Relaxed structures from a DFT study of an adatom of Al on free-standing monolayer 1T-ZrSe2

They can include metastable forms and reference structures, such as a clean host or a free molecule. Learned potentials proposed many of the starting structures, and made any amorphous part.

A slab (AlSe72Zr36, charge +2, net moment 1 μB), relaxed in r2SCAN+rVV10:
109
Lattice="22.7573 0 0 -11.3786 19.7084 0 0 0 19" pbc="T T F"
Se 1.922 1.124 7.39
Se 17.043 1.122 7.387
Se 20.862 1.093 7.373
Se 0.04 4.383 7.383
Se 3.857 4.413 7.442
Se 15.107 4.413 7.435
Se 18.928 4.383 7.379
Se -1.894 7.664 7.396
Se 1.934 7.664 7.442
Se 17.033 7.664 7.435
Se -3.801 10.948 7.406
Se 0.012 10.948 7.41
Se 15.145 10.936 7.449
Se -5.696 14.232 7.412
Se -1.894 14.238 7.409
Se 1.906 14.232 7.418
Se 5.707 14.207 7.449
Se 9.482 14.165 7.437
Se 13.258 14.207 7.442
Se -7.584 17.521 7.408
Se -3.79 17.531 7.422
Se 0 17.53 7.424
Se 3.793 17.519 7.412
Se 7.599 17.484 7.39
Se 11.365 17.485 7.388
Se 5.709 1.125 7.454
Se 9.483 1.124 7.469
Se 13.257 1.123 7.453
Se 7.596 4.399 7.516
Se 11.368 4.399 7.513
Se 5.714 7.662 7.51
Se 9.481 7.663 7.543
Se 13.25 7.661 7.503
Se 3.82 10.937 7.458
Se 7.599 10.932 7.508
Se 11.364 10.931 7.504
Zr -1.897 3.355 8.82
Zr -11.316 19.672 8.827
Zr 7.526 19.675 8.826
Zr 2.022 3.356 8.905
Zr 16.942 3.357 8.898
Zr 9.482 16.279 8.905
Zr -3.801 6.606 8.961
Zr 0.008 6.606 8.966
Zr -5.683 9.871 8.981
Zr -1.896 9.867 8.959
Zr 1.891 9.871 8.989
Zr -7.567 13.136 8.986
Zr -3.786 13.142 8.971
Zr -0.006 13.142 8.976
Zr 3.776 13.136 8.995
Zr -9.453 16.397 8.972
Zr -5.677 16.417 8.972
Zr -1.896 16.417 8.983
Zr 1.885 16.417 8.977
Zr 5.662 16.4 8.979
Zr -7.548 19.696 8.979
Zr -3.78 19.695 9.004
Zr -0.011 19.696 9.004
Zr 3.756 19.697 8.98
Zr 5.742 3.279 9.08
Zr 9.483 3.288 9.075
Zr 13.223 3.281 9.076
Zr 3.814 6.617 9.072
Zr 7.594 6.575 9.117
Zr 11.37 6.576 9.113
Zr 15.15 6.618 9.064
Zr 9.482 9.845 9.111
Zr 5.691 9.853 9.066
Zr 13.273 9.853 9.058
Zr 7.555 13.097 9.072
Zr 11.41 13.096 9.068
Se -0.021 2.181 10.545
Se 15.212 2.191 10.547
Se 18.985 2.182 10.545
Se -1.898 5.439 10.49
Se 1.874 5.446 10.544
Se 17.09 5.447 10.537
Se -3.781 8.752 10.538
Se -0.014 8.752 10.543
Se -1.897 12.039 10.536
Se -7.586 15.34 10.548
Se -3.795 15.326 10.543
Se 0.002 15.327 10.547
Se 7.605 15.362 10.549
Se 11.364 15.361 10.545
Se -9.515 18.631 10.5
Se 5.725 18.635 10.502
Se 9.483 18.639 10.549
Se 3.755 2.188 10.551
Se 7.585 2.159 10.625
Se 11.382 2.16 10.624
Se 5.672 5.468 10.64
Se 13.295 5.469 10.634
Se 3.764 8.775 10.614
Se 15.201 8.776 10.606
Se -5.677 12.049 10.551
Se 1.884 12.05 10.558
Se 5.664 12.061 10.616
Se 9.485 12.063 10.634
Se 13.304 12.06 10.609
Se 3.795 15.342 10.555
Se -5.703 18.605 10.556
Se -1.896 18.598 10.569
Se 1.911 18.607 10.559
Se 9.484 5.46 10.667
Se 7.571 8.771 10.663
Se 11.397 8.771 10.659
Al 20.859 1.099 11.627

A slab (AlSe72Zr36, charge +2, net moment 1 μB), relaxed in r2SCAN+rVV10:
109
Lattice="22.7573 0 0 -11.3786 19.7084 0 0 0 19" pbc="T T F"
Se 1.979 1.142 7.303
Se 20.779 1.143 7.301
Se 11.38 17.424 7.304
Se 0 4.367 7.442
Se -7.598 17.526 7.445
Se 7.598 17.525 7.443
Se 5.762 1.145 7.457
Se 9.498 1.127 7.535
Se 13.26 1.127 7.535
Se 16.996 1.146 7.455
Se 3.873 4.417 7.456
Se 18.885 4.417 7.455
Se -1.918 7.666 7.473
Se 1.919 7.666 7.473
Se 5.725 7.663 7.535
Se 17.033 7.663 7.535
Se -3.811 10.939 7.496
Se 0.001 10.948 7.472
Se 3.812 10.939 7.495
Se 7.606 10.922 7.536
Se 15.152 10.922 7.536
Se 9.491 14.147 7.458
Se 13.267 14.148 7.459
Se -5.699 14.215 7.475
Se -1.897 14.235 7.473
Se 1.898 14.235 7.473
Se 5.701 14.215 7.474
Se -3.78 17.537 7.474
Se 0 17.54 7.496
Se 3.781 17.538 7.473
Se 7.624 4.402 7.557
Se 11.379 4.399 7.59
Se 15.134 4.402 7.557
Se 9.498 7.656 7.591
Se 13.26 7.656 7.591
Se 11.379 10.907 7.559
Zr -0.002 0.001 8.538
Zr 3.9 0.052 8.915
Zr 18.857 0.053 8.914
Zr 1.994 3.349 8.913
Zr 20.762 3.351 8.913
Zr 9.472 16.309 8.914
Zr 13.284 16.309 8.917
Zr 0.001 6.585 8.999
Zr -1.89 9.863 9.037
Zr 1.891 9.864 9.037
Zr -3.78 13.138 9.038
Zr 0 13.139 9.04
Zr 3.781 13.138 9.037
Zr -5.672 16.415 9.001
Zr -1.89 16.415 9.038
Zr 1.89 16.414 9.038
Zr 5.672 16.415 9
Zr 11.378 -0.001 9.091
Zr 5.748 3.32 9.101
Zr 9.499 3.294 9.15
Zr 13.258 3.294 9.15
Zr 17.009 3.32 9.101
Zr -3.808 6.612 9.071
Zr 3.808 6.611 9.072
Zr -5.686 9.857 9.091
Zr 5.687 9.856 9.091
Zr -7.557 13.107 9.075
Zr 7.557 13.107 9.074
Zr 11.379 13.078 9.103
Zr -3.749 19.703 9.073
Zr 3.749 19.703 9.072
Zr 7.602 6.584 9.15
Zr 11.379 6.572 9.186
Zr 15.157 6.584 9.151
Zr 9.481 9.84 9.151
Zr 13.278 9.84 9.152
Se -0.001 2.11 10.446
Se -9.551 18.654 10.448
Se 9.552 18.654 10.447
Se 3.756 2.169 10.545
Se 19.002 2.169 10.544
Se 11.378 15.372 10.546
Se -1.883 5.427 10.562
Se 1.883 5.428 10.562
Se 0 8.738 10.594
Se -3.769 8.762 10.638
Se 3.771 8.762 10.639
Se -1.893 12.046 10.607
Se 1.895 12.046 10.607
Se -5.675 12.062 10.64
Se 5.676 12.063 10.639
Se -3.811 15.34 10.596
Se 0.001 15.326 10.607
Se 3.812 15.34 10.595
Se -7.619 15.365 10.565
Se 7.621 15.366 10.563
Se -5.736 18.627 10.564
Se -1.905 18.593 10.639
Se 1.906 18.593 10.638
Se 5.738 18.626 10.562
Se 7.569 2.169 10.668
Se 11.379 2.164 10.698
Se 15.189 2.169 10.668
Se 5.662 5.471 10.668
Se 9.471 5.469 10.728
Se 13.287 5.469 10.728
Se 17.096 5.471 10.668
Se 7.563 8.773 10.699
Se 11.379 8.773 10.729
Se 15.195 8.773 10.699
Se 9.472 12.07 10.67
Se 13.286 12.07 10.67
Al 0.001 0.001 11.699

A slab (AlSe72Zr36, net moment 1 μB), relaxed in r2SCAN+rVV10:
109
Lattice="22.7573 0 0 -11.3786 19.7084 0 0 0 19" pbc="T T F"
Se 17.053 1.106 7.143
Se 18.95 4.389 7.142
Se 11.374 17.504 7.149
Se 1.912 1.111 7.157
Se 5.694 1.111 7.197
Se 9.478 1.107 7.194
Se 13.264 1.11 7.184
Se 20.856 1.099 7.15
Se 0.016 4.396 7.161
Se 3.805 4.393 7.19
Se 7.581 4.391 7.217
Se 11.373 4.39 7.203
Se 15.152 4.393 7.179
Se -1.896 7.67 7.177
Se 1.91 7.669 7.202
Se 5.692 7.665 7.22
Se 9.476 7.668 7.226
Se 13.266 7.665 7.204
Se 17.053 7.669 7.187
Se 0.002 10.949 7.19
Se 3.797 10.945 7.207
Se 7.586 10.947 7.213
Se 11.368 10.947 7.212
Se 15.162 10.947 7.191
Se -3.796 10.952 7.189
Se -5.693 14.235 7.185
Se -1.898 14.235 7.189
Se 1.896 14.231 7.187
Se 5.692 14.219 7.193
Se 9.478 14.216 7.183
Se 13.267 14.223 7.192
Se -7.587 17.523 7.179
Se -3.796 17.525 7.185
Se -0.005 17.522 7.184
Se 3.787 17.518 7.166
Se 7.583 17.503 7.153
Zr 3.801 -0.001 8.743
Zr 11.372 -0.002 8.747
Zr 15.158 0 8.727
Zr -1.899 3.32 8.663
Zr 1.947 3.314 8.711
Zr 17.018 3.319 8.697
Zr -3.799 6.585 8.732
Zr 0.002 6.581 8.743
Zr -9.476 16.421 8.737
Zr 1.894 16.426 8.744
Zr 5.682 16.415 8.731
Zr 9.484 16.366 8.7
Zr -11.36 19.701 8.662
Zr 7.556 19.698 8.66
Zr 5.71 3.284 8.786
Zr 9.483 3.288 8.773
Zr 13.256 3.284 8.771
Zr 3.8 6.59 8.791
Zr 7.589 6.574 8.797
Zr 11.376 6.573 8.787
Zr 15.163 6.59 8.771
Zr -5.689 9.864 8.753
Zr -1.899 9.859 8.753
Zr 1.891 9.862 8.765
Zr 5.689 9.856 8.783
Zr 9.484 9.852 8.793
Zr 13.275 9.855 8.771
Zr -7.582 13.141 8.754
Zr -3.794 13.142 8.754
Zr -0.006 13.144 8.756
Zr 3.784 13.141 8.758
Zr 7.573 13.123 8.784
Zr 11.393 13.124 8.778
Zr -5.687 16.423 8.751
Zr -1.898 16.425 8.752
Zr -3.792 19.706 8.757
Se -0.026 2.177 10.315
Se 3.773 2.192 10.314
Se 7.586 2.183 10.345
Se 11.383 2.181 10.331
Se 15.193 2.193 10.304
Se 18.982 2.182 10.303
Se -1.899 5.45 10.288
Se 1.883 5.458 10.319
Se 13.284 5.472 10.336
Se 17.077 5.458 10.306
Se -3.792 8.749 10.319
Se -0.006 8.753 10.321
Se 15.181 8.763 10.333
Se -5.686 12.047 10.321
Se -1.899 12.045 10.322
Se 1.894 12.051 10.326
Se 5.682 12.055 10.344
Se 9.484 12.054 10.343
Se 13.282 12.053 10.339
Se -7.594 15.339 10.319
Se -3.795 15.333 10.317
Se 0.002 15.335 10.32
Se 3.799 15.341 10.311
Se 11.368 15.348 10.307
Se 7.595 15.353 10.31
Se -9.505 18.627 10.286
Se -5.699 18.617 10.32
Se -1.893 18.613 10.319
Se 1.907 18.619 10.309
Se 5.71 18.629 10.279
Se 9.482 18.642 10.307
Se 5.685 5.472 10.35
Se 9.486 5.469 10.354
Se 3.784 8.765 10.351
Se 7.582 8.765 10.355
Se 11.387 8.764 10.353
Al 20.851 1.095 11.858

A slab (AlSe72Zr36, net moment 1 μB), relaxed in r2SCAN+rVV10:
109
Lattice="22.7573 0 0 -11.3786 19.7084 0 0 0 19" pbc="T T F"
Se 1.958 1.13 7.074
Se 20.81 1.127 7.062
Se 11.382 17.456 7.063
Se 5.724 1.117 7.177
Se 9.491 1.107 7.221
Se 13.271 1.107 7.215
Se 17.038 1.12 7.18
Se 0.007 4.388 7.164
Se 3.83 4.398 7.175
Se 7.604 4.389 7.227
Se 11.381 4.386 7.234
Se 15.161 4.391 7.226
Se 18.931 4.4 7.173
Se -1.903 7.67 7.195
Se 1.91 7.669 7.191
Se 5.706 7.665 7.219
Se 9.49 7.662 7.234
Se 13.274 7.663 7.239
Se 17.058 7.667 7.217
Se -3.796 10.948 7.212
Se 3.803 10.947 7.209
Se 7.596 10.939 7.215
Se 11.384 10.934 7.229
Se 15.169 10.939 7.219
Se 0.003 10.951 7.2
Se -5.687 14.225 7.201
Se -1.893 14.236 7.203
Se 1.899 14.236 7.203
Se 5.695 14.225 7.192
Se 9.49 14.194 7.182
Se 13.277 14.194 7.177
Se -7.574 17.519 7.171
Se -3.782 17.527 7.197
Se 0.003 17.528 7.212
Se 3.788 17.527 7.192
Se 7.587 17.519 7.166
Zr -11.373 19.706 8.431
Zr 3.839 0.022 8.693
Zr 18.925 0.021 8.683
Zr 1.938 3.311 8.689
Zr 20.825 3.31 8.678
Zr 0.003 6.575 8.738
Zr -5.68 16.422 8.746
Zr 5.684 16.421 8.74
Zr 9.481 16.374 8.683
Zr 13.283 16.374 8.682
Zr 7.605 0.001 8.778
Zr 11.381 0.002 8.786
Zr 15.156 -0.001 8.773
Zr 5.712 3.296 8.783
Zr 9.489 3.287 8.802
Zr 13.27 3.287 8.802
Zr 17.049 3.297 8.781
Zr -3.795 6.584 8.772
Zr 3.803 6.582 8.772
Zr 7.593 6.571 8.801
Zr 11.381 6.568 8.813
Zr 15.168 6.572 8.801
Zr 9.483 9.845 8.802
Zr 13.278 9.845 8.803
Zr -5.686 9.853 8.786
Zr -1.891 9.858 8.766
Zr 1.898 9.856 8.765
Zr 5.692 9.852 8.782
Zr -7.571 13.125 8.776
Zr -3.785 13.14 8.769
Zr 0.003 13.14 8.771
Zr 3.791 13.139 8.765
Zr 7.576 13.124 8.773
Zr 11.381 13.112 8.786
Zr -1.892 16.423 8.77
Zr 1.896 16.422 8.767
Se -0.001 2.116 10.218
Se -9.548 18.65 10.22
Se 9.546 18.65 10.216
Se 3.769 2.176 10.292
Se 18.992 2.175 10.285
Se -1.886 5.438 10.3
Se 1.888 5.442 10.299
Se 17.081 5.469 10.348
Se 0.002 8.743 10.323
Se -3.782 8.754 10.345
Se 3.788 8.756 10.344
Se -1.895 12.042 10.335
Se 1.9 12.043 10.336
Se -5.686 12.052 10.347
Se 5.689 12.051 10.34
Se -3.804 15.335 10.329
Se 0.003 15.329 10.339
Se 3.808 15.335 10.324
Se -7.612 15.354 10.306
Se 7.614 15.354 10.301
Se 11.38 15.358 10.287
Se -5.721 18.621 10.305
Se -1.9 18.609 10.35
Se 1.905 18.607 10.343
Se 5.726 18.623 10.302
Se 7.579 2.183 10.357
Se 11.38 2.181 10.363
Se 15.184 2.181 10.353
Se 5.68 5.471 10.354
Se 9.479 5.471 10.371
Se 13.281 5.471 10.375
Se 7.579 8.762 10.361
Se 11.38 8.762 10.375
Se 15.18 8.762 10.363
Se 9.481 12.055 10.354
Se 13.279 12.054 10.351
Al -0.001 0.001 11.938

A slab (AlSe72Zr36, net moment 3 μB), relaxed in r2SCAN+rVV10:
109
Lattice="22.7573 0 0 -11.3786 19.7084 0 0 0 19" pbc="T T F"
Se 1.912 1.114 7.399
Se 5.702 1.114 7.439
Se 9.483 1.11 7.439
Se 13.263 1.114 7.44
Se 17.052 1.114 7.4
Se 20.861 1.095 7.423
Se 0.025 4.384 7.399
Se 3.84 4.408 7.416
Se 15.125 4.407 7.417
Se 18.939 4.383 7.4
Se -1.896 7.664 7.415
Se 1.919 7.666 7.441
Se 17.045 7.666 7.44
Se -3.797 10.949 7.422
Se 0.004 10.949 7.423
Se 3.806 10.941 7.439
Se 15.158 10.941 7.439
Se -5.692 14.23 7.422
Se -1.896 14.234 7.426
Se 1.899 14.23 7.422
Se 5.699 14.214 7.44
Se 9.482 14.18 7.416
Se 13.265 14.213 7.439
Se -7.586 17.519 7.413
Se -3.791 17.522 7.421
Se -0.002 17.523 7.422
Se 3.793 17.518 7.413
Se 7.594 17.495 7.399
Se 11.369 17.495 7.399
Se 7.591 4.393 7.463
Se 11.374 4.393 7.463
Se 5.703 7.662 7.463
Se 9.482 7.664 7.487
Se 13.261 7.661 7.463
Se 7.595 10.939 7.463
Se 11.369 10.939 7.462
Zr -1.897 3.357 8.872
Zr 2.018 3.356 8.913
Zr 16.946 3.357 8.917
Zr 9.482 16.283 8.916
Zr -11.317 19.672 8.872
Zr 7.522 19.672 8.874
Zr 5.74 3.282 9.041
Zr 9.483 3.289 9.031
Zr 13.225 3.282 9.043
Zr -3.801 6.604 8.985
Zr 0.011 6.602 8.986
Zr 3.817 6.615 9.043
Zr 15.15 6.614 9.043
Zr -5.689 9.868 8.995
Zr -1.897 9.866 8.985
Zr 1.894 9.868 8.995
Zr 5.692 9.853 9.031
Zr 13.271 9.853 9.031
Zr -7.573 13.134 8.994
Zr -3.789 13.142 8.992
Zr -0.003 13.143 8.993
Zr 3.78 13.134 8.994
Zr 7.558 13.097 9.043
Zr 11.406 13.098 9.042
Zr -9.459 16.399 8.984
Zr -5.681 16.42 8.984
Zr -1.896 16.419 8.992
Zr 1.889 16.42 8.984
Zr 5.667 16.399 8.985
Zr -7.554 19.703 8.985
Zr -3.782 19.699 8.993
Zr -0.012 19.7 8.994
Zr 3.76 19.703 8.985
Zr 7.596 6.575 9.057
Zr 11.371 6.575 9.057
Zr 9.481 9.845 9.056
Se -1.897 5.451 10.523
Se -9.503 18.625 10.522
Se 5.709 18.625 10.524
Se -0.005 2.187 10.584
Se 3.769 2.196 10.552
Se 7.587 2.17 10.599
Se 11.377 2.17 10.6
Se 15.194 2.195 10.554
Se 18.97 2.186 10.587
Se 1.89 5.451 10.553
Se 5.684 5.471 10.6
Se 9.482 5.464 10.62
Se 13.28 5.472 10.601
Se 17.074 5.452 10.554
Se -3.788 8.753 10.564
Se -0.005 8.753 10.565
Se 3.777 8.771 10.6
Se 7.577 8.765 10.62
Se 11.388 8.765 10.62
Se 15.188 8.771 10.6
Se -5.684 12.048 10.565
Se -1.897 12.041 10.562
Se 1.89 12.048 10.565
Se 5.671 12.053 10.6
Se 9.482 12.051 10.6
Se 13.292 12.053 10.599
Se -7.589 15.337 10.563
Se -3.796 15.33 10.561
Se 0.002 15.331 10.561
Se 3.795 15.337 10.564
Se 7.602 15.346 10.554
Se 11.362 15.346 10.553
Se -5.697 18.612 10.563
Se -1.897 18.607 10.564
Se 1.904 18.612 10.564
Se 9.482 18.619 10.587
Al 20.862 1.095 11.601

A slab (AlSe72Zr36, charge +1), relaxed in r2SCAN+rVV10:
109
Lattice="22.7573 0 0 -11.3786 19.7084 0 0 0 19" pbc="T T F"
Se 1.914 1.109 7.135
Se 17.05 1.109 7.137
Se 20.861 1.095 7.125
Se 0.019 4.391 7.137
Se 18.944 4.39 7.136
Se 7.587 17.497 7.138
Se 11.375 17.498 7.135
Se 5.699 1.111 7.173
Se 9.484 1.108 7.183
Se 13.266 1.11 7.177
Se 3.812 4.393 7.175
Se 7.588 4.39 7.205
Se 11.377 4.389 7.205
Se 15.151 4.392 7.176
Se -1.895 7.669 7.16
Se 1.914 7.667 7.18
Se 5.698 7.663 7.207
Se 9.482 7.665 7.22
Se 13.266 7.662 7.205
Se 17.051 7.666 7.177
Se -3.796 10.948 7.17
Se 0.005 10.949 7.173
Se 3.803 10.944 7.189
Se 7.592 10.943 7.207
Se 11.371 10.944 7.205
Se 15.161 10.942 7.183
Se -5.691 14.231 7.166
Se -1.895 14.234 7.169
Se 1.899 14.231 7.173
Se 5.696 14.218 7.18
Se 9.481 14.211 7.176
Se 13.267 14.218 7.174
Se -7.583 17.518 7.153
Se -3.791 17.523 7.165
Se 0 17.523 7.17
Se 3.79 17.517 7.16
Zr -1.898 3.317 8.634
Zr -11.354 19.694 8.634
Zr 7.557 19.694 8.634
Zr 1.948 3.316 8.686
Zr 17.018 3.314 8.688
Zr -3.797 6.587 8.719
Zr 0.003 6.586 8.722
Zr -5.687 9.863 8.738
Zr -1.896 9.861 8.731
Zr 1.894 9.862 8.742
Zr -7.577 13.138 8.734
Zr -3.789 13.141 8.732
Zr -0.002 13.141 8.739
Zr 3.786 13.139 8.742
Zr -9.469 16.413 8.714
Zr -5.683 16.421 8.723
Zr -1.896 16.421 8.732
Zr 1.892 16.421 8.731
Zr 5.678 16.415 8.721
Zr 9.483 16.363 8.687
Zr -7.572 19.705 8.714
Zr -3.789 19.703 8.734
Zr -0.007 19.704 8.738
Zr 3.774 19.705 8.719
Zr 5.712 3.282 8.768
Zr 9.482 3.287 8.765
Zr 13.253 3.284 8.771
Zr 3.801 6.591 8.772
Zr 7.589 6.572 8.788
Zr 11.374 6.574 8.786
Zr 15.163 6.59 8.77
Zr 5.69 9.854 8.768
Zr 9.482 9.852 8.788
Zr 13.274 9.854 8.764
Zr 7.572 13.122 8.772
Zr 11.393 13.121 8.77
Se -0.024 2.176 10.28
Se 3.77 2.187 10.288
Se 7.583 2.177 10.323
Se 11.38 2.179 10.325
Se 15.195 2.188 10.291
Se 18.988 2.177 10.28
Se -1.898 5.446 10.264
Se 1.883 5.456 10.292
Se 5.681 5.469 10.334
Se 9.483 5.467 10.344
Se 13.284 5.47 10.334
Se 17.082 5.457 10.291
Se -3.789 8.751 10.297
Se -0.006 8.751 10.299
Se 3.782 8.764 10.329
Se 7.579 8.764 10.346
Se 11.386 8.764 10.344
Se 15.182 8.765 10.325
Se -5.686 12.047 10.302
Se -1.898 12.043 10.301
Se 1.893 12.047 10.309
Se 5.68 12.052 10.329
Se 9.483 12.054 10.334
Se 13.286 12.053 10.323
Se -7.591 15.338 10.291
Se -3.796 15.331 10.296
Se 0.001 15.332 10.3
Se 3.798 15.339 10.299
Se 7.596 15.351 10.292
Se 11.371 15.351 10.289
Se -9.505 18.627 10.26
Se -5.699 18.614 10.29
Se -1.897 18.611 10.302
Se 1.907 18.615 10.297
Se 5.715 18.629 10.264
Se 9.483 18.642 10.28
Al 20.863 1.095 11.875

A slab (AlSe72Zr36, charge +1), relaxed in r2SCAN+rVV10:
109
Lattice="22.7573 0 0 -11.3786 19.7084 0 0 0 19" pbc="T T F"
Se 20.809 1.126 7.044
Se 1.956 1.128 7.055
Se 0.005 4.382 7.144
Se 7.588 17.514 7.144
Se 11.381 17.452 7.054
Se 5.728 1.127 7.179
Se 9.488 1.12 7.22
Se 13.265 1.114 7.205
Se 17.034 1.12 7.156
Se 3.839 4.401 7.184
Se 15.151 4.393 7.218
Se 18.927 4.399 7.156
Se -1.904 7.667 7.169
Se 1.919 7.665 7.185
Se 5.714 7.663 7.241
Se 17.047 7.665 7.205
Se -3.804 10.944 7.187
Se 0.007 10.947 7.178
Se 3.814 10.938 7.205
Se 7.6 10.93 7.241
Se 11.373 10.927 7.25
Se 15.154 10.933 7.219
Se -5.697 14.222 7.179
Se -1.897 14.235 7.177
Se 1.902 14.231 7.177
Se 5.701 14.216 7.184
Se 9.488 14.184 7.182
Se 13.268 14.186 7.178
Se -7.582 17.518 7.15
Se -3.786 17.532 7.18
Se -0.001 17.533 7.187
Se 3.787 17.525 7.169
Se 7.603 4.397 7.251
Se 11.372 4.396 7.255
Se 9.487 7.662 7.275
Se 13.258 7.662 7.255
Zr 22.755 0 8.411
Zr 3.836 0.019 8.67
Zr 18.92 0.019 8.656
Zr 1.935 3.312 8.668
Zr 20.823 3.315 8.658
Zr -3.799 6.588 8.747
Zr 0.001 6.581 8.717
Zr -1.893 9.86 8.737
Zr 1.898 9.859 8.749
Zr -3.785 13.138 8.741
Zr 0.003 13.139 8.74
Zr 3.79 13.138 8.749
Zr -5.678 16.418 8.723
Zr -1.891 16.42 8.742
Zr 1.894 16.42 8.736
Zr 5.681 16.419 8.716
Zr 9.48 16.374 8.668
Zr 13.283 16.374 8.668
Zr 3.773 19.706 8.746
Zr 11.378 0.001 8.77
Zr 5.713 3.297 8.796
Zr 9.49 3.289 8.821
Zr 13.269 3.289 8.8
Zr 17.046 3.298 8.761
Zr 3.8 6.585 8.78
Zr 7.592 6.573 8.838
Zr 11.379 6.57 8.847
Zr 15.166 6.573 8.799
Zr 9.482 9.846 8.837
Zr 13.276 9.845 8.82
Zr -5.689 9.855 8.77
Zr 5.691 9.853 8.802
Zr -7.571 13.124 8.766
Zr 7.575 13.125 8.779
Zr 11.38 13.11 8.796
Zr -3.775 19.705 8.766
Se -0.004 2.116 10.193
Se -9.546 18.651 10.198
Se 9.545 18.656 10.192
Se 3.758 2.169 10.28
Se 15.19 2.175 10.331
Se 18.994 2.174 10.26
Se -1.887 5.441 10.272
Se 1.877 5.439 10.287
Se 17.09 5.468 10.331
Se -0.003 8.745 10.301
Se -3.778 8.756 10.318
Se 3.774 8.759 10.345
Se -1.894 12.044 10.306
Se 1.894 12.047 10.313
Se -5.68 12.053 10.326
Se 5.681 12.062 10.344
Se -3.801 15.335 10.302
Se 0.003 15.328 10.306
Se 3.804 15.34 10.3
Se -7.607 15.356 10.285
Se 7.608 15.365 10.287
Se 11.38 15.371 10.279
Se -5.723 18.619 10.285
Se -1.899 18.603 10.326
Se 1.908 18.604 10.318
Se 5.725 18.623 10.272
Se 7.575 2.173 10.358
Se 11.387 2.173 10.363
Se 5.667 5.467 10.368
Se 9.48 5.467 10.402
Se 13.293 5.465 10.38
Se 7.573 8.768 10.394
Se 11.385 8.766 10.401
Se 15.191 8.762 10.363
Se 9.479 12.068 10.367
Se 13.285 12.063 10.356
Al -0.004 0.003 11.956

A slab (AlSe72Zr36, charge +1, net moment 2 μB), relaxed in r2SCAN+rVV10:
109
Lattice="22.7573 0 0 -11.3786 19.7084 0 0 0 19" pbc="T T F"
Se 1.92 1.116 7.399
Se 5.705 1.117 7.443
Se 9.483 1.114 7.449
Se 13.261 1.116 7.438
Se 17.051 1.116 7.396
Se 20.862 1.09 7.401
Se 0.033 4.385 7.394
Se 3.847 4.409 7.422
Se 15.121 4.407 7.419
Se 18.934 4.381 7.39
Se -1.894 7.665 7.411
Se 1.924 7.665 7.442
Se 17.043 7.666 7.434
Se -3.797 10.949 7.417
Se 0.007 10.947 7.418
Se 3.811 10.938 7.446
Se 15.155 10.94 7.438
Se -5.691 14.229 7.421
Se -1.895 14.234 7.42
Se 1.901 14.228 7.42
Se 5.702 14.21 7.438
Se 9.483 14.174 7.426
Se 13.264 14.21 7.437
Se -7.584 17.518 7.41
Se -3.791 17.524 7.418
Se -0.002 17.523 7.418
Se 3.793 17.516 7.405
Se 7.598 17.492 7.39
Se 11.367 17.493 7.389
Se 7.592 4.394 7.48
Se 11.371 4.393 7.473
Se 5.707 7.661 7.482
Se 9.481 7.663 7.502
Se 13.257 7.66 7.475
Se 7.595 10.936 7.473
Se 11.368 10.936 7.472
Zr -1.896 3.357 8.846
Zr 2.022 3.358 8.907
Zr 16.945 3.36 8.909
Zr 9.484 16.284 8.91
Zr -11.318 19.671 8.853
Zr 7.524 19.673 8.854
Zr 9.484 3.289 9.042
Zr 13.224 3.282 9.049
Zr -3.8 6.609 8.975
Zr 0.009 6.606 8.981
Zr 15.151 6.619 9.044
Zr -5.686 9.871 8.989
Zr -1.895 9.87 8.978
Zr 1.893 9.87 8.994
Zr 5.693 9.854 9.042
Zr 13.273 9.855 9.035
Zr -7.57 13.134 8.99
Zr -3.788 13.142 8.986
Zr -0.003 13.144 8.987
Zr 3.779 13.135 8.991
Zr 7.559 13.097 9.048
Zr 11.409 13.098 9.047
Zr -9.454 16.398 8.978
Zr -5.678 16.417 8.978
Zr -1.894 16.416 8.987
Zr 1.891 16.419 8.976
Zr 5.668 16.398 8.977
Zr -7.553 19.699 8.981
Zr -3.783 19.696 8.993
Zr -0.012 19.696 8.99
Zr 3.758 19.7 8.974
Zr 5.743 3.281 9.056
Zr 3.816 6.618 9.054
Zr 7.596 6.577 9.075
Zr 11.372 6.578 9.071
Zr 9.484 9.846 9.072
Se 3.764 2.194 10.548
Se 15.202 2.193 10.547
Se -1.897 5.447 10.508
Se 1.885 5.45 10.544
Se 17.079 5.453 10.541
Se 7.604 15.354 10.549
Se 11.364 15.351 10.547
Se -9.505 18.629 10.511
Se 5.716 18.63 10.509
Se -0.011 2.186 10.568
Se 7.589 2.168 10.606
Se 11.38 2.168 10.601
Se 18.98 2.186 10.566
Se 5.682 5.472 10.613
Se 9.485 5.464 10.628
Se 13.287 5.473 10.605
Se -3.784 8.753 10.557
Se -0.007 8.754 10.558
Se 3.775 8.773 10.608
Se 7.577 8.768 10.632
Se 11.393 8.768 10.631
Se 15.192 8.773 10.599
Se -1.895 12.043 10.551
Se -5.68 12.05 10.56
Se 1.891 12.052 10.562
Se 5.67 12.058 10.598
Se 9.484 12.058 10.608
Se 13.298 12.056 10.597
Se -7.587 15.339 10.558
Se -3.794 15.331 10.555
Se 0.005 15.332 10.555
Se 3.796 15.34 10.555
Se -5.696 18.611 10.555
Se -1.894 18.607 10.562
Se 1.908 18.611 10.551
Se 9.486 18.625 10.567
Al 20.864 1.096 11.611
